Relaxed structures from a DFT study of SiClN(CH3)2 adsorbed on Co/Si-terminated CoSi(100)

They can include metastable forms and reference structures, such as a clean host or a free molecule. Learned potentials proposed many of the starting structures, and made any amorphous part.

A slab (C2ClCo48H6NSi49), relaxed in rev-vdW-DF2 with the first 48 atoms held:
107
Lattice="12.4992 0 0 -3.1248 9.3744 0 0 0 25" pbc="T T F"
Co 0 2.219 6
Co 6.25 2.219 6
Co 3.125 5.344 6
Co 9.374 5.344 6
Co 0 8.469 6
Co 6.25 8.469 6
Si 0.983 0 6.055
Si 7.232 0 6.055
Si 4.107 3.125 6.055
Si 10.357 3.125 6.055
Si 0.983 6.25 6.055
Si 7.232 6.25 6.055
Si 4.687 0.58 6.874
Si 10.937 0.58 6.874
Co 2.468 1.562 6.929
Co 8.718 1.562 6.929
Si 1.562 3.704 6.874
Si 7.812 3.704 6.874
Co -0.657 4.687 6.929
Co 5.593 4.687 6.929
Si -1.562 6.829 6.874
Si 4.687 6.829 6.874
Co 2.468 7.812 6.929
Co 8.718 7.812 6.929
Co 4.687 2.468 8.21
Co 10.937 2.468 8.21
Co 1.562 5.593 8.21
Co 7.812 5.593 8.21
Co -1.562 8.718 8.21
Co 4.687 8.718 8.21
Si 0.58 1.562 8.264
Si 6.829 1.562 8.264
Si 3.704 4.687 8.264
Si 9.954 4.687 8.264
Si 0.58 7.812 8.264
Si 6.829 7.812 8.264
Co 5.344 0 9.139
Co 11.594 0 9.139
Si 3.125 0.983 9.084
Si 9.374 0.983 9.084
Co 2.219 3.125 9.139
Co 8.469 3.125 9.139
Si 0 4.107 9.084
Si 6.25 4.107 9.084
Co -0.906 6.25 9.139
Co 5.344 6.25 9.139
Si 3.125 7.232 9.084
Si 9.374 7.232 9.084
Co 0.018 2.221 10.416
Co 6.263 2.222 10.427
Co 3.13 5.335 10.428
Co 9.387 5.353 10.425
Co 0.019 8.462 10.421
Co 6.259 8.467 10.426
Si 0.996 0.002 10.483
Si 4.111 3.123 10.5
Si 10.361 3.141 10.462
Si 0.978 6.237 10.508
Si 7.231 6.256 10.494
Si 4.1 9.373 10.492
Si 10.954 0.549 11.283
Si 4.703 0.57 11.304
Co 2.508 1.537 11.297
Co 8.704 1.568 11.31
Si 1.562 3.692 11.318
Si 7.829 3.696 11.331
Co 5.616 4.653 11.32
Si -1.546 6.835 11.297
Si 4.691 6.801 11.305
Co 2.479 7.776 11.316
Co 8.726 7.815 11.33
Co -0.633 4.647 11.361
Co 10.98 2.405 12.551
Co 4.762 2.494 12.63
Co 1.6 5.602 12.633
Co 7.847 5.62 12.607
Co 4.71 8.703 12.598
Co -1.505 8.758 12.603
Si 9.964 4.725 12.729
Si 0.63 1.552 12.776
Si 3.727 4.666 12.846
Si 6.887 1.564 12.899
Si 0.612 7.799 12.867
Si 6.873 7.772 12.883
Si 9.397 0.849 13.346
Co 2.212 3.063 13.411
Co -0.945 6.238 13.4
Co 5.338 6.182 13.42
Co 2.227 9.327 13.397
Si 3.234 0.951 13.47
Co 8.586 3.042 13.55
Si 6.373 4.074 13.486
Si 3.207 7.173 13.479
Si 9.459 7.241 13.474
Co 8.442 9.352 13.502
Si 0.096 4.112 13.663
Si 10.894 2.755 14.732
N 9.31 3.174 15.547
H 9.792 5.247 15.59
Cl 11.671 1.012 15.831
H 8.742 1.174 16.034
C 9.237 4.51 16.182
H 8.183 4.827 16.239
C 8.677 2.187 16.451
H 7.613 2.446 16.562
H 9.664 4.474 17.199
H 9.159 2.2 17.444

A slab (C2ClCo48H6NSi49), relaxed in rev-vdW-DF2 with the first 48 atoms held:
107
Lattice="12.4992 0 0 -3.1248 9.3744 0 0 0 25" pbc="T T F"
Co 0 2.219 6
Co 6.25 2.219 6
Co 3.125 5.344 6
Co 9.374 5.344 6
Co 0 8.469 6
Co 6.25 8.469 6
Si 0.983 0 6.055
Si 7.232 0 6.055
Si 4.107 3.125 6.055
Si 10.357 3.125 6.055
Si 0.983 6.25 6.055
Si 7.232 6.25 6.055
Si 4.687 0.58 6.874
Si 10.937 0.58 6.874
Co 2.468 1.562 6.929
Co 8.718 1.562 6.929
Si 1.562 3.704 6.874
Si 7.812 3.704 6.874
Co -0.657 4.687 6.929
Co 5.593 4.687 6.929
Si -1.562 6.829 6.874
Si 4.687 6.829 6.874
Co 2.468 7.812 6.929
Co 8.718 7.812 6.929
Co 4.687 2.468 8.21
Co 10.937 2.468 8.21
Co 1.562 5.593 8.21
Co 7.812 5.593 8.21
Co -1.562 8.718 8.21
Co 4.687 8.718 8.21
Si 0.58 1.562 8.264
Si 6.829 1.562 8.264
Si 3.704 4.687 8.264
Si 9.954 4.687 8.264
Si 0.58 7.812 8.264
Si 6.829 7.812 8.264
Co 5.344 0 9.139
Co 11.594 0 9.139
Si 3.125 0.983 9.084
Si 9.374 0.983 9.084
Co 2.219 3.125 9.139
Co 8.469 3.125 9.139
Si 0 4.107 9.084
Si 6.25 4.107 9.084
Co -0.906 6.25 9.139
Co 5.344 6.25 9.139
Si 3.125 7.232 9.084
Si 9.374 7.232 9.084
Co 0.015 2.212 10.43
Co 6.244 2.214 10.444
Co 3.135 5.34 10.432
Co 9.381 5.344 10.419
Co 0.014 8.477 10.422
Co 6.268 8.463 10.421
Si 0.984 0.001 10.494
Si 4.1 3.114 10.524
Si 10.359 3.126 10.484
Si 0.984 6.258 10.493
Si 7.229 6.251 10.495
Si 4.11 9.367 10.489
Si 4.706 0.579 11.303
Si 10.943 0.568 11.306
Co 2.498 1.537 11.331
Co 8.748 1.536 11.291
Si 1.56 3.714 11.29
Si 7.816 3.7 11.297
Co 5.601 4.643 11.332
Co -0.65 4.67 11.291
Si -1.557 6.821 11.297
Si 4.69 6.806 11.31
Co 2.482 7.792 11.317
Co 8.738 7.791 11.311
Co 10.971 2.499 12.602
Co 1.61 5.64 12.616
Co 7.857 5.616 12.607
Co -1.528 8.725 12.613
Co 4.754 8.718 12.592
Si 6.929 1.528 12.799
Si 0.581 1.559 12.818
Co 4.707 2.429 12.778
Si 9.984 4.683 12.847
Si 6.872 7.796 12.848
Si 3.734 4.685 12.878
Si 0.634 7.813 12.883
Co 2.173 3.113 13.358
Co 8.465 3.079 13.394
Si 0.075 4.097 13.436
Co -0.914 6.212 13.398
Co 5.346 6.196 13.412
Co 2.312 9.313 13.409
Co 8.46 9.329 13.42
Si 3.072 0.861 13.501
Si 9.47 0.952 13.48
Si 6.351 4.069 13.485
Si 3.233 7.207 13.518
Si 9.46 7.193 13.473
Si 5.025 1.466 14.882
N 3.255 1.069 15.446
H 2.572 3.094 15.398
H 0.612 8.425 15.866
H 1.38 1.887 16.035
C 2.443 2.169 16.009
H -1.065 8.906 16.285
C -0.011 9.227 16.281
Cl 5.878 2.329 16.591
H 2.792 2.411 17.027
H 3.438 0.072 17.311

A slab (C2ClCo48H6NSi49), relaxed in rev-vdW-DF2 with the first 48 atoms held:
107
Lattice="12.4992 0 0 -3.1248 9.3744 0 0 0 25" pbc="T T F"
Co 0 2.219 6
Co 6.25 2.219 6
Co 3.125 5.344 6
Co 9.374 5.344 6
Co 0 8.469 6
Co 6.25 8.469 6
Si 0.983 0 6.055
Si 7.232 0 6.055
Si 4.107 3.125 6.055
Si 10.357 3.125 6.055
Si 0.983 6.25 6.055
Si 7.232 6.25 6.055
Si 4.687 0.58 6.874
Si 10.937 0.58 6.874
Co 2.468 1.562 6.929
Co 8.718 1.562 6.929
Si 1.562 3.704 6.874
Si 7.812 3.704 6.874
Co -0.657 4.687 6.929
Co 5.593 4.687 6.929
Si -1.562 6.829 6.874
Si 4.687 6.829 6.874
Co 2.468 7.812 6.929
Co 8.718 7.812 6.929
Co 4.687 2.468 8.21
Co 10.937 2.468 8.21
Co 1.562 5.593 8.21
Co 7.812 5.593 8.21
Co -1.562 8.718 8.21
Co 4.687 8.718 8.21
Si 0.58 1.562 8.264
Si 6.829 1.562 8.264
Si 3.704 4.687 8.264
Si 9.954 4.687 8.264
Si 0.58 7.812 8.264
Si 6.829 7.812 8.264
Co 5.344 0 9.139
Co 11.594 0 9.139
Si 3.125 0.983 9.084
Si 9.374 0.983 9.084
Co 2.219 3.125 9.139
Co 8.469 3.125 9.139
Si 0 4.107 9.084
Si 6.25 4.107 9.084
Co -0.906 6.25 9.139
Co 5.344 6.25 9.139
Si 3.125 7.232 9.084
Si 9.374 7.232 9.084
Co 0.017 2.212 10.423
Co 6.258 2.214 10.421
Co 3.131 5.34 10.428
Co 9.386 5.341 10.424
Co 0.011 8.484 10.437
Co 6.262 8.458 10.424
Si 0.989 0.004 10.505
Si 4.11 3.125 10.491
Si 10.351 3.115 10.477
Si 7.238 6.247 10.497
Si 0.982 6.265 10.481
Si 4.105 9.372 10.491
Si 10.95 0.535 11.3
Si 4.689 0.586 11.31
Co 8.727 1.527 11.308
Si 1.571 3.714 11.307
Si 7.82 3.691 11.298
Co -0.645 4.672 11.287
Co 5.625 4.659 11.301
Si -1.537 6.812 11.323
Si 4.694 6.819 11.298
Co 2.477 7.792 11.315
Co 8.754 7.766 11.331
Co 2.465 1.588 11.364
Co 10.939 2.428 12.575
Co 4.727 2.497 12.62
Co 1.653 5.636 12.646
Co 7.873 5.609 12.621
Co -1.525 8.726 12.629
Co 4.738 8.738 12.605
Si 6.858 1.549 12.849
Si 3.753 4.651 12.786
Si 9.981 4.68 12.844
Si 0.59 7.847 12.828
Si 6.861 7.786 12.846
Si 0.621 1.508 12.868
Si -0.064 3.931 13.342
Co 8.47 3.068 13.39
Co 5.337 6.192 13.396
Co 2.198 9.342 13.41
Co 8.471 9.292 13.416
Si 9.457 0.917 13.473
Si 3.197 0.998 13.523
Si 6.353 4.069 13.471
Co -0.803 6.11 13.49
Si 3.237 7.211 13.468
Si 9.515 7.164 13.515
Co 2.134 3.146 13.558
Si 1.084 5.484 14.825
N 1.928 3.942 15.474
H 3.864 4.836 15.558
H 0.103 2.923 15.907
C 3.227 4.166 16.153
H 3.743 3.2 16.265
C 1.084 3.106 16.365
Cl 1.402 6.857 16.417
H 1.58 2.136 16.526
H 3.072 4.62 17.146
H 0.94 3.606 17.339

A slab (C2ClCo48H6NSi49), relaxed in rev-vdW-DF2 with the first 48 atoms held:
107
Lattice="12.4992 0 0 -3.1248 9.3744 0 0 0 25" pbc="T T F"
Co 0 2.219 6
Co 6.25 2.219 6
Co 3.125 5.344 6
Co 9.374 5.344 6
Co 0 8.469 6
Co 6.25 8.469 6
Si 0.983 0 6.055
Si 7.232 0 6.055
Si 4.107 3.125 6.055
Si 10.357 3.125 6.055
Si 0.983 6.25 6.055
Si 7.232 6.25 6.055
Si 4.687 0.58 6.874
Si 10.937 0.58 6.874
Co 2.468 1.562 6.929
Co 8.718 1.562 6.929
Si 1.562 3.704 6.874
Si 7.812 3.704 6.874
Co -0.657 4.687 6.929
Co 5.593 4.687 6.929
Si -1.562 6.829 6.874
Si 4.687 6.829 6.874
Co 2.468 7.812 6.929
Co 8.718 7.812 6.929
Co 4.687 2.468 8.21
Co 10.937 2.468 8.21
Co 1.562 5.593 8.21
Co 7.812 5.593 8.21
Co -1.562 8.718 8.21
Co 4.687 8.718 8.21
Si 0.58 1.562 8.264
Si 6.829 1.562 8.264
Si 3.704 4.687 8.264
Si 9.954 4.687 8.264
Si 0.58 7.812 8.264
Si 6.829 7.812 8.264
Co 5.344 0 9.139
Co 11.594 0 9.139
Si 3.125 0.983 9.084
Si 9.374 0.983 9.084
Co 2.219 3.125 9.139
Co 8.469 3.125 9.139
Si 0 4.107 9.084
Si 6.25 4.107 9.084
Co -0.906 6.25 9.139
Co 5.344 6.25 9.139
Si 3.125 7.232 9.084
Si 9.374 7.232 9.084
Co 0.014 2.22 10.418
Co 6.265 2.22 10.429
Co 3.131 5.336 10.427
Co 9.388 5.362 10.432
Co 0.018 8.457 10.42
Co 6.262 8.465 10.422
Si 4.112 3.126 10.495
Si 10.358 3.152 10.455
Si 0.977 6.235 10.511
Si 7.234 6.263 10.505
Si -2.13 9.366 10.481
Si 4.102 9.367 10.489
Si 4.706 0.563 11.299
Si 10.951 0.553 11.282
Co 2.513 1.529 11.288
Co 8.706 1.561 11.297
Si 1.56 3.693 11.314
Si 7.827 3.701 11.327
Co 5.616 4.657 11.313
Si -1.548 6.825 11.314
Si 4.696 6.803 11.302
Co 2.483 7.772 11.317
Co -0.631 4.646 11.363
Co 8.72 7.83 11.363
Co 10.961 2.419 12.541
Co 4.754 2.492 12.617
Co 1.607 5.595 12.637
Co 7.856 5.622 12.622
Co -1.505 8.746 12.602
Co 4.717 8.701 12.6
Si 0.633 1.548 12.722
Si 9.972 4.717 12.769
Si 6.869 1.556 12.87
Si 3.734 4.665 12.854
Si 0.612 7.786 12.861
Si 6.894 7.783 12.92
Si 9.383 0.86 13.338
Co 2.222 3.049 13.393
Co -0.939 6.226 13.425
Co 5.345 6.19 13.411
Co 2.228 9.317 13.396
Si 3.244 0.934 13.451
Co 8.531 3.038 13.497
Si 6.359 4.076 13.474
Si 3.214 7.168 13.478
Si 9.458 7.254 13.523
Co 11.586 0.025 13.567
Si 0.116 4.107 13.688
Si 11.121 2.505 14.727
N 11.61 0.909 15.514
H 1.169 1.458 15.559
Cl 9.39 3.223 15.855
H 9.636 0.24 15.977
C 0.432 0.939 16.187
H -2.349 9.28 16.348
C 10.637 0.262 16.426
H 7.836 8.6 16.603
H 0.361 1.458 17.159
H 10.584 0.797 17.39

A slab (C2ClCo48H6NSi49), relaxed in rev-vdW-DF2 with the first 48 atoms held:
107
Lattice="12.4992 0 0 -3.1248 9.3744 0 0 0 25" pbc="T T F"
Co 0 2.219 6
Co 6.25 2.219 6
Co 3.125 5.344 6
Co 9.374 5.344 6
Co 0 8.469 6
Co 6.25 8.469 6
Si 0.983 0 6.055
Si 7.232 0 6.055
Si 4.107 3.125 6.055
Si 10.357 3.125 6.055
Si 0.983 6.25 6.055
Si 7.232 6.25 6.055
Si 4.687 0.58 6.874
Si 10.937 0.58 6.874
Co 2.468 1.562 6.929
Co 8.718 1.562 6.929
Si 1.562 3.704 6.874
Si 7.812 3.704 6.874
Co -0.657 4.687 6.929
Co 5.593 4.687 6.929
Si -1.562 6.829 6.874
Si 4.687 6.829 6.874
Co 2.468 7.812 6.929
Co 8.718 7.812 6.929
Co 4.687 2.468 8.21
Co 10.937 2.468 8.21
Co 1.562 5.593 8.21
Co 7.812 5.593 8.21
Co -1.562 8.718 8.21
Co 4.687 8.718 8.21
Si 0.58 1.562 8.264
Si 6.829 1.562 8.264
Si 3.704 4.687 8.264
Si 9.954 4.687 8.264
Si 0.58 7.812 8.264
Si 6.829 7.812 8.264
Co 5.344 0 9.139
Co 11.594 0 9.139
Si 3.125 0.983 9.084
Si 9.374 0.983 9.084
Co 2.219 3.125 9.139
Co 8.469 3.125 9.139
Si 0 4.107 9.084
Si 6.25 4.107 9.084
Co -0.906 6.25 9.139
Co 5.344 6.25 9.139
Si 3.125 7.232 9.084
Si 9.374 7.232 9.084
Co 0.012 2.208 10.427
Co 6.261 2.232 10.43
Co 3.139 5.34 10.428
Co 9.388 5.341 10.42
Co 0.008 8.466 10.421
Co 6.255 8.462 10.428
Si 7.231 0.007 10.487
Si 4.111 3.129 10.497
Si 10.356 3.121 10.494
Si 0.978 6.243 10.484
Si 7.237 6.252 10.489
Si -2.138 9.37 10.5
Si 4.703 0.568 11.311
Si 10.94 0.565 11.304
Co 2.498 1.521 11.331
Co 8.725 1.534 11.316
Si 1.572 3.668 11.303
Si 7.822 3.711 11.297
Co -0.643 4.654 11.31
Si -1.554 6.819 11.302
Si 4.7 6.83 11.306
Co 2.473 7.805 11.294
Co 8.745 7.785 11.305
Co 5.599 4.697 11.35
Co 4.719 2.475 12.615
Co 10.981 2.483 12.608
Co 1.581 5.571 12.592
Co 7.863 5.622 12.613
Co -1.499 8.735 12.627
Co 4.751 8.735 12.654
Si 0.605 1.532 12.845
Si 6.836 1.605 12.802
Si 3.735 4.631 12.842
Si 6.872 7.775 12.815
Si 9.988 4.673 12.853
Si 0.615 7.803 12.862
Co 2.216 3.043 13.423
Co 8.454 3.094 13.394
Co -0.905 6.195 13.394
Si 3.108 7.094 13.358
Co 8.454 9.315 13.409
Si 3.263 0.921 13.513
Si 9.468 0.949 13.476
Si 0.084 4.048 13.474
Si 6.342 4.099 13.497
Co 5.28 6.22 13.512
Si 9.475 7.196 13.476
Co 2.321 9.258 13.484
Si 4.058 8.978 14.897
Cl 5.081 7.083 15.707
H 5.734 1.674 15.96
N 7.555 0.642 16.221
H 7.141 2.723 16.311
C 6.664 1.75 16.54
H 6.333 9.221 16.693
H 9.336 1.625 16.792
C 8.799 0.675 16.978
H 6.412 1.733 17.616
H 8.593 0.603 18.06
